Relaxed structures from a DFT study of interstitial H at the threading mixed (a+c) dislocation in GaN (P63mc)

They can include metastable forms and reference structures, such as a clean host or a free molecule. Learned potentials proposed many of the starting structures, and made any amorphous part.

The defect in the dipole's cell (Ga336HN336, charge -1), relaxed in r2SCAN:
673
Lattice="19.2073 -19.3712 2.4399 18.9034 19.3712 -3.2153 0 0 10.3674" pbc="T T T"
N 21.735 9.21 -1.771
N 17.021 11.965 -1.803
N 23.368 11.99 -1.784
N 20.216 11.972 -1.727
N 15.724 14.811 -1.692
N 18.843 14.754 -1.605
N 21.982 14.756 -1.611
Ga 28.054 7.445 -1.53
Ga 13.736 10.095 -1.497
Ga 15.324 7.263 -1.357
Ga 26.468 10.159 -1.38
N 20.67 17.536 -1.398
N 17.505 17.568 -1.386
Ga 26.625 4.715 -1.166
Ga 24.926 7.422 -1.219
Ga 16.93 10.097 -1.234
Ga 23.322 10.154 -1.177
Ga 15.405 12.93 -1.239
Ga 24.964 12.913 -1.18
Ga 18.566 7.338 -1.131
Ga 21.771 7.384 -1.092
Ga 20.143 10.124 -1.129
Ga 18.624 12.889 -1.082
Ga 21.811 12.902 -1.067
Ga 23.508 4.652 -0.971
Ga 28.585 2.08 -0.863
Ga 20.337 4.609 -0.931
Ga 17.285 15.685 -0.924
Ga 20.432 15.669 -0.899
Ga 25.428 1.933 -0.76
Ga 19.129 1.822 -0.652
Ga 22.281 1.87 -0.68
Ga 19.119 18.451 -0.677
Ga 35.349 0.967 -0.61
Ga 32.2 1.24 -0.635
N 32.574 4.774 -0.391
N 7.093 4.644 -0.276
Ga 12.851 0.538 -0.134
Ga 34.172 3.769 -0.126
N 10.367 4.576 -0.103
N 8.874 7.398 -0.057
Ga 9.891 0.843 0.033
Ga 6.746 0.915 0.048
Ga 3.585 0.921 0.066
N 10.542 10.201 0.12
N 29.563 4.795 0.236
N 12.134 7.312 0.246
Ga 16.782 -3.802 0.293
Ga 5.457 3.699 0.269
Ga 8.666 3.668 0.338
N 13.744 4.394 0.425
N 27.992 7.469 0.41
Ga 7.221 6.476 0.454
N 13.766 10.118 0.482
N 31.994 -4.649 0.62
Ga 11.938 3.576 0.567
N 15.351 7.256 0.617
N 26.422 10.182 0.564
N 12.21 -4.776 0.715
Ga 31.193 4.064 0.697
Ga 10.437 6.416 0.654
N 24.902 7.418 0.726
N 16.946 10.103 0.733
N 15.421 12.942 0.743
Ga 15.403 -6.593 0.815
N 26.598 4.692 0.776
N 18.581 7.321 0.832
N 20.139 10.128 0.828
N 23.297 10.165 0.773
N 24.917 12.946 0.769
N 10.656 -7.441 0.874
Ga 31.457 -6.394 0.912
N 17.13 4.494 0.922
Ga 29.617 6.598 0.86
N 21.77 7.374 0.862
Ga 12.096 9.197 0.905
N 18.613 12.909 0.88
N 21.781 12.927 0.887
N 20.359 4.579 1.028
N 23.517 4.628 0.98
Ga 13.686 6.284 1.042
Ga 28.033 9.269 1.046
N 17.229 15.721 1.041
N 33.535 -1.7 1.062
N 28.639 2.006 1.089
N 20.382 15.706 1.057
N 7.571 -7.39 1.232
Ga 13.85 -4.062 1.173
N 25.463 1.893 1.197
Ga 15.311 9.141 1.235
Ga 13.77 11.966 1.188
Ga 12.288 -6.588 1.323
N 9.243 -4.669 1.264
N 30.297 -0.542 1.338
N 35.373 1.018 1.349
N 32.241 1.311 1.304
N 16 1.641 1.335
N 19.153 1.779 1.306
N 22.309 1.838 1.277
Ga 26.513 6.53 1.287
Ga 24.896 9.246 1.333
N 19.077 18.492 1.278
Ga 33.341 -3.62 1.397
Ga 28.201 3.832 1.361
Ga 16.969 6.386 1.414
Ga 18.536 9.187 1.428
Ga 16.979 11.961 1.409
Ga 10.706 -9.245 1.486
N 6.193 -4.61 1.503
N 24.192 -0.914 1.544
N 27.302 -0.807 1.483
Ga 20.202 6.445 1.543
Ga 23.381 6.48 1.5
Ga 21.737 9.22 1.46
Ga 20.192 11.968 1.499
Ga 23.366 11.987 1.451
Ga 15.588 14.771 1.531
N 11.208 -1.987 1.557
N 21.048 -0.962 1.611
Ga 15.583 3.516 1.567
Ga 25.132 3.742 1.635
Ga 18.779 14.735 1.624
Ga 21.948 14.743 1.622
N 29.267 -3.493 1.725
N 8.075 -1.85 1.687
N 14.756 -1.367 1.686
N 17.883 -1.056 1.693
Ga 18.805 3.649 1.725
Ga 21.993 3.699 1.735
Ga 9.182 -6.508 1.775
Ga 10.845 -3.825 1.844
N 4.924 -1.831 1.775
Ga 35.169 -0.87 1.787
N 12.831 0.57 1.795
N 34.15 3.852 1.808
Ga 17.467 17.532 1.837
Ga 20.635 17.513 1.829
N 22.976 -3.71 1.874
N 26.132 -3.665 1.854
Ga 32.111 -0.643 1.856
Ga 27.124 1.053 1.901
Ga 30.342 1.406 1.949
N 19.845 -3.751 1.978
N 3.614 0.945 2.021
N 6.772 0.942 2.002
N 9.905 0.884 1.985
Ga 20.789 0.911 2.035
Ga 23.946 0.955 1.976
N 23.081 -14.725 2.126
N 21.614 -6.494 2.147
N 24.806 -6.467 2.107
Ga 7.791 -3.709 2.138
Ga 28.982 -1.688 2.133
Ga 17.656 0.832 2.078
Ga 33.848 1.994 2.12
N 19.91 -14.726 2.192
N 24.837 -11.969 2.245
N 23.271 -9.232 2.234
N 16.759 -3.884 2.229
Ga 14.652 0.578 2.235
N 5.483 3.722 2.227
N 21.637 -11.985 2.26
N 20.095 -9.255 2.337
N 26.495 -9.2 2.3
N 18.47 -6.544 2.345
N 28.067 -6.415 2.251
Ga 4.672 -3.691 2.271
Ga 22.683 -1.839 2.313
Ga 25.836 -1.786 2.252
N 8.696 3.703 2.3
N 16.79 -14.667 2.38
N 18.481 -11.977 2.421
Ga 19.533 -1.885 2.399
Ga 12.88 -1.398 2.395
Ga 9.717 -1.001 2.385
N 7.243 6.492 2.415
Ga 19.625 -18.453 2.546
Ga 16.381 -2.038 2.51
Ga 3.376 -0.921 2.51
Ga 6.541 -0.928 2.461
N 11.967 3.6 2.523
N 31.08 3.773 2.511
N 16.942 -9.264 2.602
Ga 21.46 -4.627 2.638
Ga 24.612 -4.586 2.576
Ga 27.878 -4.474 2.559
N 10.472 6.435 2.621
Ga 21.488 -15.685 2.73
N 15.344 -11.944 2.74
Ga 11.568 1.704 2.714
Ga 2.061 1.847 2.748
Ga 8.396 1.823 2.731
Ga 5.228 1.854 2.721
Ga 18.346 -15.683 2.841
Ga 23.234 -12.906 2.848
Ga 23.237 -7.373 2.799
Ga 26.45 -7.313 2.845
N 15.343 -6.565 2.754
Ga 18.375 -4.69 2.827
N 29.554 6.542 2.797
Ga 20.071 -12.924 2.935
Ga 21.703 -10.157 2.918
Ga 24.884 -10.12 2.893
Ga 20.087 -7.417 2.92
N 31.421 -6.43 2.873
Ga 7.111 4.621 2.946
Ga 32.685 4.682 2.855
N 12.126 9.202 2.879
Ga 28.096 -10.105 3.036
N 13.796 -9.245 2.997
N 13.729 -3.78 2.991
N 13.743 6.297 3.02
N 27.983 9.242 2.986
Ga 18.558 -10.171 3.102
Ga 10.369 4.539 3.11
N 13.745 12.064 3.149
Ga 16.945 -12.896 3.169
N 12.214 -11.9 3.183
Ga 16.971 -7.448 3.214
Ga 29.688 -7.281 3.176
N 26.458 6.489 3.23
Ga 8.86 7.392 3.16
N 15.33 9.164 3.204
N 12.224 -6.53 3.262
Ga 15.317 -4.728 3.311
N 28.105 3.744 3.299
N 24.868 9.231 3.279
Ga 10.495 10.214 3.341
Ga 15.421 -10.152 3.433
N 10.649 -9.21 3.427
N 33.289 -3.554 3.359
N 16.991 6.374 3.378
N 23.347 6.45 3.45
N 18.548 9.189 3.389
N 21.73 9.212 3.413
N 16.989 11.988 3.378
N 23.362 11.992 3.4
Ga 31.711 -4.633 3.544
N 15.54 3.52 3.513
Ga 29.707 4.743 3.478
N 20.191 6.424 3.499
Ga 12.089 7.307 3.455
N 20.201 11.979 3.457
N 15.53 14.833 3.499
Ga 13.839 -12.813 3.58
N 25.068 3.691 3.581
N 18.778 14.761 3.583
N 21.959 14.759 3.575
Ga 13.847 -7.452 3.656
N 9.12 -6.465 3.718
N 35.136 -0.83 3.743
N 18.767 3.619 3.683
N 21.945 3.658 3.689
Ga 13.772 4.422 3.657
Ga 28.053 7.446 3.654
Ga 13.697 10.158 3.7
N 10.746 -3.74 3.779
N 32.103 -0.616 3.797
Ga 15.311 7.286 3.828
Ga 26.466 10.159 3.804
N 20.657 17.535 3.785
N 17.478 17.568 3.795
Ga 12.276 -10.115 3.855
N 23.885 0.904 3.932
N 27.068 0.996 3.858
N 30.288 1.324 3.89
Ga 12.359 -4.731 3.962
N 17.609 0.789 4.028
N 20.735 0.862 3.988
Ga 26.626 4.713 4.017
Ga 24.925 7.421 3.964
Ga 16.918 10.111 3.952
Ga 23.319 10.155 4.007
Ga 15.373 12.934 3.974
Ga 24.96 12.913 4.005
Ga 10.722 -7.422 4.119
N 7.722 -3.658 4.083
N 28.942 -1.75 4.118
N 33.847 2.071 4.07
Ga 17.087 4.552 4.134
Ga 18.562 7.345 4.053
Ga 21.769 7.385 4.092
Ga 20.137 10.128 4.056
Ga 18.607 12.891 4.109
Ga 21.803 12.903 4.118
N 4.615 -3.65 4.222
N 25.785 -1.84 4.208
N 14.614 0.549 4.168
Ga 23.51 4.649 4.212
N 22.628 -1.891 4.267
Ga 33.493 -1.76 4.282
N 12.825 -1.326 4.33
N 9.658 -0.949 4.344
Ga 28.595 2.078 4.322
Ga 20.336 4.611 4.252
Ga 17.21 15.694 4.264
Ga 20.401 15.67 4.286
N 19.479 -1.941 4.353
N 6.483 -0.88 4.416
Ga 25.44 1.921 4.419
N 19.652 -18.421 4.502
Ga 7.595 -7.391 4.474
Ga 9.271 -4.695 4.509
N 24.58 -4.63 4.533
N 27.833 -4.562 4.545
N 16.378 -2.118 4.46
N 3.326 -0.879 4.464
Ga 32.201 1.228 4.536
Ga 19.13 1.824 4.531
Ga 22.286 1.868 4.503
Ga 19.107 18.449 4.508
N 21.406 -4.672 4.589
Ga 30.306 -0.548 4.587
Ga 35.346 0.96 4.569
Ga 15.981 1.718 4.557
N 21.507 -15.662 4.683
Ga 6.181 -4.625 4.741
Ga 27.315 -0.796 4.692
N 11.506 1.787 4.672
N 2.014 1.887 4.701
N 5.185 1.894 4.676
N 8.357 1.87 4.687
N 18.354 -15.65 4.79
N 23.242 -12.892 4.802
N 23.206 -7.394 4.755
N 26.437 -7.343 4.811
N 18.294 -4.749 4.77
Ga 11.156 -2.074 4.791
Ga 21.033 -0.925 4.838
Ga 24.185 -0.884 4.773
N 32.582 4.781 4.792
N 20.064 -12.908 4.884
N 21.685 -10.157 4.869
N 24.885 -10.122 4.851
N 20.037 -7.439 4.867
Ga 8.043 -1.883 4.915
Ga 14.731 -1.284 4.925
Ga 17.868 -0.994 4.916
N 7.093 4.647 4.909
N 18.521 -10.171 5.046
N 28.119 -10.108 5.004
Ga 4.892 -1.853 5.004
Ga 12.852 0.539 5.049
N 16.918 -12.872 5.11
N 29.716 -7.287 5.147
Ga 22.972 -3.677 5.1
Ga 26.157 -3.633 5.053
Ga 29.363 -3.501 5.094
Ga 34.173 3.765 5.056
N 10.367 4.579 5.081
N 8.875 7.406 5.128
N 16.9 -7.479 5.157
N 15.196 -4.82 5.247
Ga 19.84 -3.712 5.212
Ga 9.891 0.843 5.217
Ga 6.747 0.915 5.232
Ga 18.105 -17.514 5.257
Ga 24.791 -6.43 5.336
Ga 3.586 0.921 5.25
N 10.543 10.227 5.314
Ga 19.962 -14.761 5.427
Ga 23.117 -14.75 5.355
N 15.366 -10.166 5.374
Ga 21.616 -6.465 5.379
N 31.238 -4.388 5.369
N 29.561 4.803 5.416
N 12.133 7.321 5.429
N 13.777 -12.844 5.519
Ga 21.668 -11.994 5.493
Ga 24.847 -11.972 5.471
Ga 23.279 -9.216 5.464
Ga 26.48 -9.182 5.519
Ga 28.017 -6.364 5.464
Ga 16.784 -3.801 5.476
Ga 5.458 3.7 5.453
Ga 8.666 3.67 5.521
Ga 16.863 -14.721 5.62
Ga 20.123 -9.245 5.574
N 13.771 -7.486 5.596
Ga 18.494 -6.515 5.585
N 13.742 4.399 5.608
Ga 7.224 6.479 5.639
N 27.991 7.472 5.594
Ga 18.533 -11.996 5.66
N 13.754 10.159 5.661
N 26.421 10.183 5.747
N 12.214 -10.141 5.794
Ga 16.992 -9.273 5.843
Ga 11.938 3.578 5.75
Ga 10.438 6.421 5.837
N 15.345 7.27 5.798
N 12.209 -4.776 5.899
Ga 31.196 4.084 5.87
N 24.9 7.42 5.91
N 16.943 10.113 5.916
N 15.422 12.962 5.935
Ga 15.412 -11.978 5.981
Ga 15.402 -6.592 5.999
Ga 31.281 -6.267 6.044
N 26.594 4.698 5.958
Ga 29.617 6.604 6.044
N 18.578 7.325 6.014
N 21.768 7.376 6.045
N 20.136 10.131 6.011
N 23.296 10.166 5.956
N 24.917 12.946 5.953
N 10.655 -7.441 6.057
N 17.127 4.499 6.104
Ga 12.1 9.212 6.088
N 18.61 12.912 6.066
N 21.779 12.927 6.071
Ga 13.854 -9.276 6.24
N 33.494 -1.673 6.243
N 20.357 4.581 6.211
N 23.513 4.633 6.161
Ga 13.686 6.289 6.225
Ga 28.032 9.271 6.23
N 17.211 15.729 6.211
N 20.376 15.706 6.238
N 28.637 2.02 6.272
Ga 13.723 12.054 6.344
Ga 12.284 -11.939 6.425
N 7.568 -7.39 6.416
N 9.24 -4.669 6.448
Ga 13.85 -4.062 6.356
N 25.451 1.905 6.373
Ga 15.301 9.162 6.412
Ga 12.287 -6.588 6.507
N 30.284 -0.521 6.518
N 35.367 1.02 6.529
N 32.238 1.326 6.479
N 15.999 1.642 6.518
N 19.151 1.781 6.489
N 22.305 1.841 6.459
Ga 28.2 3.846 6.542
Ga 26.512 6.535 6.471
Ga 24.895 9.248 6.517
N 19.075 18.493 6.461
Ga 33.199 -3.536 6.634
N 27.256 -0.772 6.633
Ga 16.965 6.392 6.595
Ga 18.532 9.191 6.611
Ga 21.735 9.222 6.644
Ga 16.971 11.97 6.601
Ga 23.365 11.988 6.635
Ga 10.705 -9.245 6.669
N 6.184 -4.61 6.688
N 11.207 -1.987 6.74
N 24.182 -0.908 6.726
Ga 20.2 6.447 6.726
Ga 23.378 6.483 6.683
Ga 20.19 11.97 6.684
Ga 15.543 14.791 6.724
N 21.044 -0.96 6.793
Ga 15.584 3.518 6.752
Ga 25.127 3.752 6.817
Ga 18.765 14.741 6.804
Ga 21.945 14.744 6.804
N 8.072 -1.85 6.871
N 14.756 -1.367 6.87
N 17.882 -1.055 6.877
Ga 18.803 3.651 6.908
Ga 21.991 3.701 6.918
Ga 9.18 -6.508 6.958
Ga 10.843 -3.825 7.027
N 26.11 -3.655 7.014
N 29.051 -3.375 6.97
N 4.918 -1.832 6.959
Ga 35.158 -0.86 6.977
N 12.83 0.569 6.979
N 34.149 3.854 6.992
Ga 17.464 17.531 7.021
Ga 20.633 17.513 7.012
N 22.97 -3.706 7.054
Ga 32.092 -0.598 7.058
Ga 27.102 1.086 7.076
Ga 30.351 1.468 7.143
N 18.059 -17.465 7.211
N 19.843 -3.749 7.161
N 3.61 0.943 7.205
N 6.77 0.941 7.186
N 9.903 0.883 7.168
Ga 20.786 0.913 7.218
Ga 23.94 0.961 7.16
N 23.082 -14.724 7.31
N 21.615 -6.493 7.331
N 24.807 -6.462 7.296
Ga 7.786 -3.709 7.322
Ga 17.655 0.833 7.262
Ga 33.847 1.999 7.305
N 19.91 -14.727 7.376
N 21.638 -11.985 7.444
N 24.838 -11.967 7.429
N 23.272 -9.231 7.418
N 28.058 -6.39 7.432
N 16.759 -3.884 7.412
H 29.94 -3.611 7.413
Ga 25.813 -1.774 7.435
Ga 28.891 -1.505 7.358
Ga 14.652 0.579 7.419
N 5.482 3.722 7.41
N 20.096 -9.255 7.521
N 26.496 -9.197 7.482
N 18.471 -6.544 7.528
Ga 4.66 -3.692 7.455
Ga 22.674 -1.836 7.497
N 8.695 3.701 7.484
N 16.79 -14.669 7.564
N 18.481 -11.977 7.605
Ga 19.53 -1.884 7.583
Ga 12.879 -1.398 7.578
Ga 9.716 -1.002 7.569
Ga 6.538 -0.929 7.644
N 7.245 6.493 7.599
Ga 19.625 -18.454 7.73
Ga 16.381 -2.038 7.694
Ga 3.369 -0.923 7.694
N 11.966 3.597 7.706
N 31.073 3.767 7.682
N 16.944 -9.263 7.785
Ga 21.456 -4.627 7.822
Ga 24.592 -4.582 7.761
Ga 27.726 -4.504 7.809
N 10.472 6.43 7.804
Ga 21.488 -15.685 7.914
N 15.346 -11.941 7.923
N 15.344 -6.565 7.937
Ga 11.567 1.702 7.897
Ga 2.058 1.845 7.931
Ga 8.394 1.822 7.914
Ga 5.226 1.854 7.905
Ga 18.346 -15.685 8.024
Ga 23.234 -12.905 8.031
Ga 23.237 -7.373 7.985
Ga 26.454 -7.318 8.036
N 31.412 -6.263 8.018
Ga 18.374 -4.689 8.011
Ga 32.681 4.676 8.039
N 29.556 6.54 7.982
Ga 20.071 -12.924 8.119
Ga 21.703 -10.156 8.102
Ga 24.885 -10.119 8.077
Ga 20.088 -7.417 8.104
Ga 7.111 4.621 8.13
N 12.136 9.183 8.062
Ga 28.102 -10.092 8.224
N 13.797 -9.244 8.18
N 13.729 -3.78 8.174
N 13.746 6.288 8.204
N 27.984 9.242 8.17
Ga 18.558 -10.171 8.286
Ga 10.368 4.535 8.293
Ga 8.863 7.393 8.342
N 13.837 11.937 8.313
Ga 16.946 -12.897 8.352
N 12.216 -11.898 8.366
Ga 16.972 -7.447 8.398
Ga 29.748 -7.223 8.359
N 12.224 -6.529 8.446
N 26.458 6.491 8.414
N 15.361 9.12 8.383
Ga 15.317 -4.727 8.494
N 28.102 3.751 8.48
N 24.87 9.231 8.463
Ga 10.513 10.218 8.512
Ga 15.422 -10.151 8.617
N 10.649 -9.209 8.61
N 33.221 -3.521 8.568
N 17.002 6.36 8.561
N 23.348 6.452 8.633
Ga 12.088 7.295 8.637
N 18.559 9.179 8.572
N 15.542 3.516 8.697
Ga 29.707 4.741 8.665
N 20.195 6.421 8.683
Ga 13.842 -12.809 8.765
Ga 13.848 -7.451 8.84
N 25.064 3.699 8.763
Ga 13.772 4.415 8.84
N 9.12 -6.465 8.901
N 35.14 -0.816 8.927
N 18.77 3.615 8.867
N 21.944 3.659 8.872
Ga 12.277 -10.113 9.038
N 10.746 -3.74 8.962
N 32.097 -0.593 8.992
N 27.044 1.022 9.035
Ga 12.36 -4.731 9.145
N 23.878 0.91 9.115
N 30.29 1.35 9.081
Ga 31.488 -4.33 9.194
N 17.607 0.788 9.212
N 20.732 0.862 9.171
Ga 10.722 -7.421 9.302
N 7.722 -3.658 9.267
N 28.861 -1.626 9.281
N 33.848 2.076 9.255
Ga 17.092 4.544 9.319
N 4.613 -3.65 9.405
N 22.617 -1.89 9.45
N 25.764 -1.829 9.39
N 14.613 0.548 9.351
N 19.475 -1.941 9.537
Ga 33.495 -1.737 9.473
N 12.824 -1.326 9.514
N 9.657 -0.949 9.528
N 16.376 -2.119 9.644
N 3.325 -0.88 9.647
N 6.483 -0.881 9.6
N 19.646 -18.424 9.686
Ga 7.595 -7.39 9.657
Ga 9.271 -4.695 9.692
N 24.559 -4.625 9.716
N 27.74 -4.555 9.744
Ga 15.98 1.717 9.741
N 21.398 -4.673 9.772
Ga 30.293 -0.532 9.782
N 21.506 -15.663 9.867
N 23.211 -7.394 9.939
Ga 6.18 -4.625 9.924
Ga 27.273 -0.758 9.909
N 11.505 1.786 9.855
N 2.014 1.887 9.884
N 5.184 1.894 9.859
N 8.357 1.869 9.871
N 18.353 -15.65 9.974
N 23.243 -12.892 9.986
N 24.889 -10.121 10.035
N 26.454 -7.343 9.999
N 18.291 -4.75 9.954
Ga 11.155 -2.074 9.974
Ga 21.027 -0.924 10.023
Ga 24.17 -0.88 9.958
N 20.064 -12.908 10.068
N 21.687 -10.157 10.053
N 20.038 -7.439 10.051
Ga 29.338 -3.467 10.146
Ga 8.042 -1.883 10.098
Ga 14.729 -1.285 10.108
Ga 17.865 -0.995 10.1
N 18.521 -10.172 10.23
N 28.128 -10.102 10.19
Ga 4.891 -1.853 10.188
N 16.918 -12.872 10.294
N 16.9 -7.48 10.341
N 29.781 -7.26 10.34
Ga 22.96 -3.676 10.287
Ga 26.123 -3.62 10.272
Ga 18.102 -17.513 10.441
N 15.195 -4.82 10.431
Ga 19.835 -3.712 10.396
Ga 23.116 -14.75 10.539
Ga 24.799 -6.427 10.515
Ga 19.961 -14.761 10.611
N 15.365 -10.168 10.558
Ga 23.281 -9.216 10.647
Ga 21.618 -6.465 10.562
N 13.775 -12.849 10.705
Ga 21.668 -11.994 10.676
Ga 24.849 -11.972 10.655
Ga 26.486 -9.18 10.706
Ga 28.047 -6.35 10.651
Ga 16.863 -14.72 10.804
Ga 18.533 -11.996 10.844
Ga 20.124 -9.245 10.758
N 13.772 -7.487 10.78
Ga 18.494 -6.516 10.769
N 12.214 -10.142 10.977
Ga 16.991 -9.274 11.027
Ga 15.411 -11.981 11.165
Ga 13.854 -9.277 11.424
Ga 12.284 -11.94 11.61
N 18.061 -17.462 12.395
